Relaxed point defects in ScO4Zn2Cu (P-3m1)

Each is one defect in a periodic cell, named by the atoms that it adds and removes. Nearby atoms may have rearranged, and its site needn't be the most stable one. Unless it was free, the lattice is the bulk crystal's, which may come from another functional.

Sc in place of one Zn atom (Cu19O76Sc20Zn37, charge +1), relaxed in r2SCAN:
152
Lattice="-3.2251 -5.5861 10.8787 -8.0628 -2.7931 -10.8787 1.6126 -13.9652 0" pbc="T T T"
O -6.449 -14.896 -9.806
Zn -4.797 -12.046 -7.91
Zn -6.443 -9.322 -7.888
Zn -8.063 -6.547 -7.892
Zn -6.415 -3.79 -7.907
Sc -6.45 -14.897 -7.825
O -6.45 -16.817 -7.286
O -4.786 -13.938 -7.281
O -6.447 -11.201 -7.29
O -8.058 -8.403 -7.279
O -4.831 -8.399 -7.281
O -6.451 -5.619 -7.278
Cu -6.45 -16.803 -5.436
Cu -8.105 -13.939 -5.436
Cu -4.791 -13.938 -5.431
Cu -6.448 -11.186 -5.446
Cu -3.213 -11.166 -5.434
Cu -8.059 -8.391 -5.437
Cu -4.831 -8.388 -5.438
Cu -6.448 -5.603 -5.437
Cu -4.845 -2.792 -5.444
O -8.065 -19.55 -3.597
O -6.448 -16.754 -3.602
O -8.058 -13.96 -3.601
O -4.834 -13.966 -3.596
O -1.612 -13.963 -3.594
O -9.674 -11.175 -3.597
O -6.449 -11.176 -3.607
O -3.229 -11.174 -3.595
O -8.058 -8.382 -3.597
O -4.833 -8.38 -3.597
O -6.447 -5.585 -3.598
O -3.229 -5.587 -3.599
O -4.839 -2.792 -3.605
Zn -6.449 -18.623 -3.006
Zn -8.064 -15.823 -2.992
Zn -4.831 -15.83 -2.983
Zn -9.677 -13.033 -2.985
Zn -6.445 -13.029 -2.982
Zn -3.219 -13.031 -2.983
Zn -8.06 -10.245 -2.996
Zn -4.841 -10.241 -2.991
Zn -1.616 -10.239 -3.001
Zn -9.672 -7.452 -3.007
Zn -6.446 -7.449 -2.996
Zn -3.223 -7.445 -2.986
Zn -4.837 -4.653 -2.989
Zn -3.228 -1.86 -2.993
O -9.676 -18.63 -1.043
O -6.453 -18.62 -1.046
O -8.063 -15.831 -1.037
O -4.836 -15.826 -1.029
O -1.611 -15.825 -1.034
O -9.674 -13.038 -1.029
O -6.45 -13.036 -1.029
O -3.223 -13.034 -1.029
O 0.008 -13.029 -1.037
O -8.066 -10.241 -1.036
O -4.841 -10.242 -1.032
O -1.612 -10.243 -1.041
O 0.002 -7.454 -1.034
O -9.685 -7.443 -1.042
O -6.455 -7.446 -1.036
O -3.225 -7.449 -1.028
O -4.837 -4.652 -1.031
O -1.611 -4.657 -1.031
Sc -8.047 -19.542 -0.045
Sc -9.675 -16.76 -0.012
Sc -6.446 -16.755 -0.007
Sc -3.221 -16.756 0.001
Sc -8.062 -13.969 0.001
Sc -4.836 -13.963 0.004
Sc -1.612 -13.965 -0.009
Sc -9.675 -11.179 -0.005
Sc -6.455 -11.172 -0.001
Sc -3.232 -11.17 -0.005
Sc -0.017 -11.163 -0.042
Sc -8.065 -8.38 -0.014
Sc -4.843 -8.377 -0.003
Sc -1.617 -8.377 -0.006
Sc -6.445 -5.584 -0.009
Sc -3.225 -5.587 -0.001
Sc 0 -5.592 0
Sc -1.613 -2.8 -0.007
O -8.062 -17.704 1.027
O -4.838 -17.689 1.026
O -9.674 -14.911 1.032
O -6.448 -14.902 1.03
O -3.215 -14.891 1.034
O 0.012 -14.89 1.027
O -8.068 -12.106 1.028
O -4.838 -12.099 1.031
O -1.602 -12.097 1.026
O -9.687 -9.304 1.028
O -6.463 -9.304 1.029
O -3.228 -9.311 1.028
O 0.002 -9.325 1.026
O -8.076 -6.511 1.025
O -4.843 -6.514 1.029
O -1.613 -6.524 1.032
O -3.22 -3.723 1.032
O 0 -3.727 1.03
Zn -6.379 -20.483 2.967
Zn -4.812 -17.679 2.98
Zn -0.035 -14.959 2.967
Zn -6.433 -14.889 2.984
Zn -3.223 -14.894 2.99
Zn -8.059 -12.13 2.983
Zn -4.854 -12.097 2.988
Zn -1.685 -12.106 2.965
Zn -6.463 -9.313 2.985
Zn -3.253 -9.305 2.984
Zn -0.033 -9.249 2.966
Zn -4.826 -6.518 2.984
Zn -1.616 -6.515 2.989
Zn -3.229 -3.738 2.989
O -4.817 -19.536 3.603
O -6.422 -16.75 3.602
O -3.21 -16.749 3.599
O -4.827 -13.956 3.598
O -1.593 -13.956 3.588
O -6.467 -11.17 3.595
O -3.247 -11.161 3.606
O -0.052 -11.144 3.592
O -8.086 -8.368 3.59
O -4.86 -8.375 3.598
O -1.64 -8.378 3.601
O -3.223 -5.59 3.603
O -1.607 -2.82 3.603
Cu -4.826 -19.541 5.445
Cu -3.221 -16.754 5.44
Cu -4.836 -13.958 5.44
Cu -1.605 -13.958 5.432
Cu -6.459 -11.172 5.438
Cu -3.237 -11.166 5.448
Cu -4.85 -8.381 5.44
Cu -1.625 -8.379 5.443
Cu -3.227 -5.589 5.445
Cu -1.613 -2.807 5.443
O -3.227 -16.755 7.281
O -4.837 -13.963 7.282
O -1.609 -13.958 7.271
O -3.223 -11.171 7.287
O -4.843 -8.383 7.282
O -3.227 -5.587 7.286
Zn -3.225 -18.615 7.882
Zn -1.617 -15.821 7.871
Zn -3.225 -13.034 7.885
Zn -4.843 -10.246 7.887
Zn -3.228 -7.453 7.876
O -3.224 -7.447 9.837
Sc -3.225 -5.606 10.837

Zn in place of one Cu atom (Cu18O76Sc19Zn39, charge +1), relaxed in r2SCAN:
152
Lattice="-3.2251 -5.5861 10.8787 -8.0628 -2.7931 -10.8787 1.6126 -13.9652 0" pbc="T T T"
O -6.45 -14.908 -9.866
Zn -6.445 -14.869 -7.944
Zn -4.833 -12.105 -7.875
Zn -6.452 -9.318 -7.881
Zn -8.062 -6.529 -7.904
Zn -6.434 -3.732 -7.949
O -6.453 -16.755 -7.268
O -4.838 -13.985 -7.275
O -6.454 -11.185 -7.279
O -8.063 -8.379 -7.28
O -4.846 -8.371 -7.279
O -6.466 -5.566 -7.278
Cu -8.05 -19.528 -5.443
Zn -6.46 -16.745 -5.443
Cu -8.046 -13.989 -5.438
Cu -4.846 -13.984 -5.438
Cu -6.45 -11.175 -5.44
Cu -3.224 -11.171 -5.435
Cu -8.059 -8.382 -5.442
Cu -4.836 -8.377 -5.438
Cu -6.458 -5.565 -5.441
Cu -4.858 -2.8 -5.44
O -8.058 -19.533 -3.607
O -6.448 -16.758 -3.618
O -8.042 -13.983 -3.601
O -4.846 -13.98 -3.601
O -1.622 -13.97 -3.599
O -9.667 -11.18 -3.602
O -6.446 -11.178 -3.601
O -3.23 -11.175 -3.596
O -8.055 -8.371 -3.603
O -4.832 -8.373 -3.598
O -6.454 -5.567 -3.604
O -3.228 -5.585 -3.599
O -4.855 -2.797 -3.603
Zn -9.667 -13.041 -2.994
Zn -6.444 -13.025 -2.967
Zn -3.227 -13.032 -2.988
Zn -8.058 -10.238 -3.003
Zn -4.84 -10.237 -2.988
Zn -1.616 -10.246 -2.99
Zn -9.673 -7.447 -3.01
Zn -6.443 -7.442 -2.994
Zn -3.217 -7.446 -2.983
Zn -4.829 -4.659 -2.968
Zn -3.226 -1.866 -2.993
Zn -6.451 -18.646 -2.946
Zn -8.079 -15.817 -2.931
Zn -4.814 -15.816 -2.937
O -9.671 -7.437 -1.056
O -9.672 -18.619 -1.036
O -6.445 -18.607 -1.02
O -8.053 -15.835 -1.008
O -4.845 -15.833 -1.011
O -1.619 -15.832 -1.038
O -9.666 -13.044 -1.039
O -6.45 -13.038 -1.02
O -3.236 -13.039 -1.034
O -0.007 -13.033 -1.049
O -8.061 -10.239 -1.044
O -4.841 -10.239 -1.031
O -1.616 -10.243 -1.035
O 0.011 -7.457 -1.031
O -6.446 -7.435 -1.04
O -3.221 -7.447 -1.027
O -4.836 -4.651 -1.021
O -1.61 -4.662 -1.036
Sc -8.061 -19.551 -0.005
Sc -9.678 -16.766 0.018
Sc -6.448 -16.759 0.041
Sc -3.217 -16.761 0.019
Sc -8.062 -13.961 0.019
Sc -4.839 -13.96 0.019
Sc -1.619 -13.964 -0.014
Sc -9.674 -11.178 -0.021
Sc -6.453 -11.168 0.002
Sc -3.229 -11.172 -0.002
Sc -0.007 -11.172 -0.015
Sc -8.057 -8.372 -0.023
Sc -4.837 -8.376 -0.001
Sc -1.611 -8.382 0.002
Sc -6.441 -5.586 0.014
Sc -3.219 -5.587 0.008
Sc 0.005 -5.591 -0.002
Sc -1.61 -2.801 -0.016
O -8.064 -17.702 1.05
O -9.675 -14.901 1.041
O -3.218 -14.893 1.041
O 0.011 -14.891 1.009
O -8.071 -12.094 1.036
O -4.84 -12.097 1.038
O -1.61 -12.106 1.025
O -9.683 -9.303 1.005
O -6.46 -9.302 1.028
O -3.228 -9.312 1.03
O 0 -9.323 1.038
O -8.065 -6.518 1.03
O -4.834 -6.517 1.038
O -1.606 -6.521 1.035
O -3.212 -3.72 1.041
O 0.004 -3.722 1.023
O -4.831 -17.691 1.053
O -6.45 -14.893 1.052
Zn -0.023 -14.905 2.932
Zn -6.436 -20.485 2.979
Zn -4.825 -17.687 3.009
Zn -6.455 -14.895 3.007
Zn -3.227 -14.889 2.997
Zn -8.071 -12.095 2.99
Zn -4.842 -12.097 2.995
Zn -1.621 -12.094 2.974
Zn -6.455 -9.307 2.982
Zn -3.235 -9.315 2.987
Zn -0.005 -9.318 2.992
Zn -4.831 -6.515 2.993
Zn -1.61 -6.527 2.994
Zn -3.218 -3.724 2.997
O -4.836 -19.554 3.602
O -6.446 -16.762 3.604
O -3.211 -16.749 3.602
O -4.837 -13.961 3.604
O -1.595 -13.959 3.6
O -6.46 -11.165 3.599
O -3.224 -11.175 3.603
O 0.009 -11.193 3.603
O -8.084 -8.382 3.602
O -4.846 -8.379 3.597
O -1.617 -8.391 3.598
O -3.217 -5.584 3.6
O -1.598 -2.774 3.599
Cu -4.836 -19.552 5.441
Cu -3.224 -16.756 5.44
Cu -4.839 -13.963 5.445
Cu -1.585 -13.961 5.436
Cu -6.451 -11.171 5.439
Cu -3.225 -11.174 5.443
Cu -4.839 -8.385 5.437
Cu -1.612 -8.386 5.437
Cu -3.224 -5.588 5.439
O -3.224 -16.755 7.278
O -4.83 -13.967 7.285
O -1.589 -13.963 7.273
O -3.215 -11.181 7.282
O -4.842 -8.384 7.278
O -3.226 -5.582 7.278
Zn -3.233 -18.62 7.877
Zn -1.623 -15.826 7.892
Zn -3.219 -13.04 7.892
Zn -4.833 -10.248 7.885
Zn -3.222 -7.451 7.87
O -3.224 -7.453 9.826
Sc -3.224 -5.586 10.834

Zn in place of one Sc atom (Cu19O76Sc18Zn39, charge -1), loosely relaxed in r2SCAN:
152
Lattice="-3.2251 -5.5861 10.8787 -8.0628 -2.7931 -10.8787 1.6126 -13.9652 0" pbc="T T T"
O -6.451 -14.862 -9.832
Zn -6.45 -14.91 -7.901
Zn -4.844 -12.112 -7.893
Zn -6.448 -9.311 -7.893
Zn -8.059 -6.514 -7.883
Zn -6.461 -3.72 -7.907
O -6.45 -16.76 -7.261
O -4.84 -13.968 -7.269
O -6.454 -11.173 -7.283
O -8.062 -8.382 -7.283
O -4.837 -8.376 -7.282
O -6.45 -5.582 -7.27
Cu -6.45 -16.762 -5.423
Cu -8.06 -13.962 -5.43
Cu -4.835 -13.964 -5.429
Cu -6.451 -11.172 -5.442
Cu -3.228 -11.175 -5.442
Cu -8.062 -8.379 -5.442
Cu -4.836 -8.376 -5.439
Cu -6.444 -5.581 -5.431
Cu -4.84 -2.798 -5.433
O -8.066 -19.554 -3.601
O -6.449 -16.76 -3.583
O -8.059 -13.958 -3.589
O -4.831 -13.967 -3.587
O -1.607 -13.963 -3.606
O -9.678 -11.168 -3.61
O -6.45 -11.169 -3.6
O -3.225 -11.173 -3.6
O -8.064 -8.375 -3.603
O -4.836 -8.377 -3.597
O -6.445 -5.583 -3.59
O -3.221 -5.585 -3.594
O -4.835 -2.795 -3.592
Zn -6.455 -18.63 -2.985
Zn -8.064 -15.823 -2.988
Zn -4.833 -15.831 -2.979
Zn -9.676 -13.023 -2.985
Zn -6.441 -13.028 -2.983
Zn -3.212 -13.035 -2.982
Zn -8.069 -10.237 -2.997
Zn -4.837 -10.241 -2.987
Zn -1.608 -10.249 -2.984
Zn -9.687 -7.455 -2.972
Zn -6.454 -7.446 -2.984
Zn -3.222 -7.446 -2.979
Zn -4.832 -4.654 -2.976
Zn -3.22 -1.857 -2.992
O -9.677 -18.62 -1.042
O -6.451 -18.622 -1.033
O -8.067 -15.824 -1.033
O -4.838 -15.829 -1.028
O -1.613 -15.826 -1.041
O -9.677 -13.034 -1.034
O -6.447 -13.033 -1.031
O -3.224 -13.033 -1.032
O -0.031 -13.016 -1.045
O -8.063 -10.242 -1.044
O -4.838 -10.243 -1.033
O -1.614 -10.243 -1.034
O -9.648 -7.431 -1.044
O -6.451 -7.447 -1.034
O -3.224 -7.447 -1.027
O 0.001 -7.447 -1.031
O -4.838 -4.654 -1.026
O -1.611 -4.655 -1.035
Sc -8.085 -19.586 0.001
Sc -9.676 -16.769 0.002
Sc -6.459 -16.768 -0.003
Sc -3.216 -16.751 0.004
Sc -8.068 -13.954 -0.001
Sc -4.826 -13.966 0.002
Sc -1.571 -13.964 0.002
Sc -6.459 -11.167 0.002
Sc -3.216 -11.177 -0.002
Sc 0.02 -11.208 0.002
Sc -9.698 -11.136 -0.002
Sc -8.104 -8.379 -0.002
Sc -4.85 -8.378 -0.002
Sc -1.608 -8.39 0.001
Sc -6.461 -5.592 -0.004
Sc -3.217 -5.576 0.003
Sc -0.001 -5.574 -0.002
Sc -1.59 -2.758 -0.001
O -8.065 -17.689 1.034
O -4.839 -17.69 1.027
O -9.677 -14.896 1.031
O -6.452 -14.897 1.027
O -3.224 -14.897 1.034
O -0.027 -14.912 1.041
O -8.063 -12.101 1.034
O -4.838 -12.101 1.033
O -1.614 -12.101 1.045
O -9.645 -9.328 1.043
O -6.452 -9.311 1.032
O -3.23 -9.311 1.03
O 0.001 -9.311 1.034
O -8.063 -6.517 1.042
O -4.838 -6.515 1.028
O -1.609 -6.52 1.033
O -3.225 -3.721 1.033
O 0.001 -3.724 1.043
Zn -6.456 -20.487 2.993
Zn -4.843 -17.69 2.977
Zn -6.453 -14.898 2.979
Zn -3.222 -14.898 2.984
Zn 0.012 -14.889 2.969
Zn -8.068 -12.095 2.984
Zn -4.838 -12.104 2.987
Zn -1.606 -12.107 2.997
Zn -6.464 -9.309 2.981
Zn -3.234 -9.316 2.983
Zn 0.001 -9.322 2.985
Zn -4.843 -6.513 2.979
Zn -1.611 -6.522 2.988
Zn -3.221 -3.714 2.984
O -4.841 -19.549 3.592
O -6.455 -16.76 3.594
O -3.231 -16.761 3.59
O -4.839 -13.968 3.597
O -1.611 -13.969 3.603
O -6.45 -11.171 3.6
O -3.226 -11.175 3.6
O 0.003 -11.176 3.609
O -8.069 -8.381 3.606
O -4.845 -8.378 3.587
O -1.617 -8.387 3.589
O -3.227 -5.584 3.582
O -1.61 -2.789 3.6
Cu -4.836 -19.546 5.433
Cu -3.232 -16.764 5.431
Cu -4.84 -13.968 5.439
Cu -1.613 -13.965 5.442
Cu -6.448 -11.17 5.442
Cu -3.225 -11.172 5.442
Cu -4.841 -8.38 5.429
Cu -1.616 -8.382 5.429
Cu -3.226 -5.582 5.422
Cu -1.613 -2.793 5.439
O -3.226 -16.761 7.27
O -4.839 -13.969 7.282
O -1.614 -13.962 7.283
O -3.222 -11.171 7.283
O -4.836 -8.377 7.269
O -3.226 -5.584 7.26
Zn -3.214 -18.625 7.906
Zn -1.617 -15.829 7.883
Zn -3.228 -13.033 7.893
Zn -4.832 -10.232 7.893
Zn -3.226 -7.435 7.899
O -3.225 -7.482 9.83
Zn -3.224 -5.584 10.874
